Relaxed structures from a DFT study of the aqueous cleavage of the Si-N bond of Si(NH2)3-NHSi(CH3)3 (a cluster model of SiCN) by HF; 3 further explicit waters

They can include metastable forms and fragments. Learned potentials proposed many of the starting structures.

The reactants' complex (3 C, 1 F, 23 H, 4 N, 3 O and 2 Si atoms, singlet), relaxed in B3LYP-D4 in a continuum of water:
36
pbc="F F F"
C 1.083 -0.331 3.671
Si 0.046 0.611 2.434
C 0.943 2.144 1.858
C -1.616 1.026 3.176
N -0.248 -0.389 1.006
Si 0.769 -0.596 -0.348
N -0.15 -1.836 -1.348
N 2.324 -1.118 0.051
N 0.927 0.696 -1.459
F -2.275 -0.784 -2.424
O -2.614 0.937 -0.452
O 1.39 -0.417 -4.12
O -1.331 -0.323 -4.785
H 0.578 -1.263 3.977
H 1.26 0.271 4.578
H 2.062 -0.599 3.242
H 1.13 2.812 2.715
H 0.349 2.699 1.114
H 1.918 1.899 1.407
H -2.175 0.108 3.42
H -2.228 1.624 2.481
H -1.491 1.603 4.107
H -0.869 -1.179 1.199
H -1.046 -1.431 -1.785
H 0.422 -2.176 -2.131
H 3.076 -1.19 -0.63
H 2.505 -1.669 0.886
H 0.077 1.177 -1.755
H 1.653 1.385 -1.268
H -1.652 -1.026 -5.369
H -1.891 0.63 0.128
H -0.423 -2.665 -0.807
H 0.452 -0.421 -4.42
H 1.338 -0.022 -3.22
H -1.741 -0.512 -3.893
H -2.551 0.326 -1.231

The products' complex (3 C, 1 F, 23 H, 4 N, 3 O and 2 Si atoms, singlet), relaxed in B3LYP-D4 in a continuum of water:
36
pbc="F F F"
C 0.775 -0.174 3.394
Si -0.636 -0.959 2.452
C -1.687 0.329 1.597
C -1.695 -1.978 3.613
N 0.101 -1.923 1.183
Si 1.069 -0.229 -2.42
N -0.64 -0.144 -2.038
N 1.473 0.072 -0.517
N 1.976 1.213 -2.81
F 0.718 -0.503 -4.084
O 0.526 3.633 -2.376
O -1.901 2.339 -1.829
O 1.872 -1.702 -2.247
H 0.397 0.458 4.214
H 1.391 0.458 2.732
H 1.431 -0.943 3.837
H -2.444 -0.146 0.95
H -1.072 0.992 0.968
H -2.219 0.952 2.334
H -2.144 -1.344 4.397
H -1.097 -2.76 4.11
H -2.515 -2.473 3.067
H -1.437 1.458 -1.936
H 2.263 1.309 -3.783
H -1.248 -0.573 -2.734
H 2.479 0.052 -0.332
H 1.04 -0.662 0.091
H 2.755 1.475 -2.207
H 1.028 2.794 -2.544
H -0.935 -0.462 -1.116
H 0.797 -2.606 1.487
H 1.892 -2.225 -3.061
H -0.541 -2.397 0.546
H -2.521 2.385 -2.572
H -0.381 3.308 -2.183
H 1.131 0.977 -0.181

An intermediate (3 C, 1 F, 23 H, 4 N, 3 O and 2 Si atoms, singlet), relaxed in B3LYP-D4 in a continuum of water:
36
pbc="F F F"
C 2.079 -1.967 0.43
Si 0.96 -0.805 1.388
C 2.032 0.367 2.389
C -0.101 -1.804 2.568
N 0.007 0.207 0.34
Si -1.183 -0.193 -0.852
N -0.675 -0.413 -2.526
N -1.376 1.785 -1.254
N -2.882 -0.192 -0.396
F -1.044 -1.874 -0.537
O 1.384 2.779 -1.784
O 1.993 0.271 -2.717
O -3.011 0.743 2.248
H 2.808 -1.4 -0.173
H 1.502 -2.613 -0.249
H 2.648 -2.616 1.117
H 2.687 -0.193 3.077
H 2.675 0.978 1.734
H 1.415 1.053 2.994
H 0.531 -2.419 3.232
H -0.711 -1.141 3.203
H -0.782 -2.477 2.025
H 0.236 1.192 0.446
H -0.764 -1.368 -2.874
H -1.05 0.219 -3.232
H -0.471 2.214 -1.511
H -2.029 1.981 -2.019
H -3.328 -1.108 -0.382
H -3.511 0.467 -0.854
H -2.129 0.601 2.621
H 1.692 1.908 -2.139
H 1.537 3.411 -2.502
H 1.041 -0.044 -2.628
H 2.488 -0.237 -2.057
H -2.943 0.39 1.315
H -1.725 2.3 -0.441

An intermediate (3 C, 1 F, 23 H, 4 N, 3 O and 2 Si atoms, singlet), relaxed in B3LYP-D4 in a continuum of water:
36
pbc="F F F"
C -0.295 -0.371 -3.169
Si -0.958 0.232 -1.542
C -2.782 -0.107 -1.385
C -0.563 2.017 -1.205
N -0.193 -0.759 -0.205
Si 1.642 -0.859 -0.003
N 2.107 -1.88 1.319
N 1.488 0.65 1.303
N 2.607 0.141 -0.992
F 1.683 -2.148 -1.115
O -1.373 -0.036 2.073
O -1.094 2.453 2.831
O -0.291 -2.309 2.962
H -0.816 0.148 -3.991
H -0.467 -1.453 -3.287
H 0.783 -0.176 -3.267
H -3.337 0.444 -2.162
H -3.163 0.209 -0.402
H -2.997 -1.181 -1.511
H 0.514 2.224 -1.3
H -1.096 2.65 -1.933
H -0.891 2.313 -0.196
H -0.511 -1.726 -0.348
H 2.597 -1.489 2.121
H 2.507 -2.785 1.08
H 0.79 0.464 2.032
H 2.378 0.83 1.778
H 2.908 1.084 -0.767
H 2.987 -0.191 -1.872
H 0.523 -2.292 2.411
H -2.32 -0.166 1.918
H -0.688 -0.455 0.722
H -1.213 1.493 2.52
H -0.924 2.955 2.021
H -0.755 -1.462 2.687
H 1.213 1.538 0.873

An intermediate (3 C, 1 F, 23 H, 4 N, 3 O and 2 Si atoms, singlet), relaxed in B3LYP-D4 in a continuum of water:
36
pbc="F F F"
C -0.869 -2.174 -0.6
Si 0.322 -1.724 0.751
C 2.089 -2.082 0.291
C -0.129 -2.575 2.348
N 0.201 0.063 1.123
Si 0.172 1.67 -0.16
N 0.102 2.705 1.259
N -1.353 1.096 -0.808
N 1.686 1.12 -0.835
F 0.129 3.02 -1.224
O 1.415 -0.434 -3.21
O -2.586 2.739 2.088
O -1.346 0.06 -3.399
H -0.832 -3.267 -0.742
H -1.904 -1.903 -0.34
H -0.607 -1.695 -1.553
H 2.243 -3.174 0.293
H 2.345 -1.706 -0.71
H 2.789 -1.644 1.022
H -0.08 -3.669 2.223
H 0.562 -2.293 3.16
H -1.153 -2.314 2.662
H -0.639 0.199 1.698
H 0.346 3.68 1.084
H 0.568 2.408 2.116
H -1.899 0.434 -0.261
H -1.971 1.86 -1.082
H 2.231 1.854 -1.286
H -1.629 2.75 1.804
H 2.309 0.566 -0.253
H 0.97 0.261 1.777
H 1.519 0.069 -2.362
H 0.459 -0.325 -3.406
H -2.591 3.174 2.953
H -1.54 0.829 -3.956
H -1.328 0.419 -2.464
